Relaxed crystal structures

TiVC (I-42d), relaxed in PBEsol:
{"group": "I-42d", "cell": {"a": 6.858, "c": 6.006}, "sites": [["Ti", "8d", 0.0413, 0.25, 0.125], ["V", "8d", 0.4461, 0.25, 0.125], ["C", "8d", 0.7382, 0.25, 0.125]]}
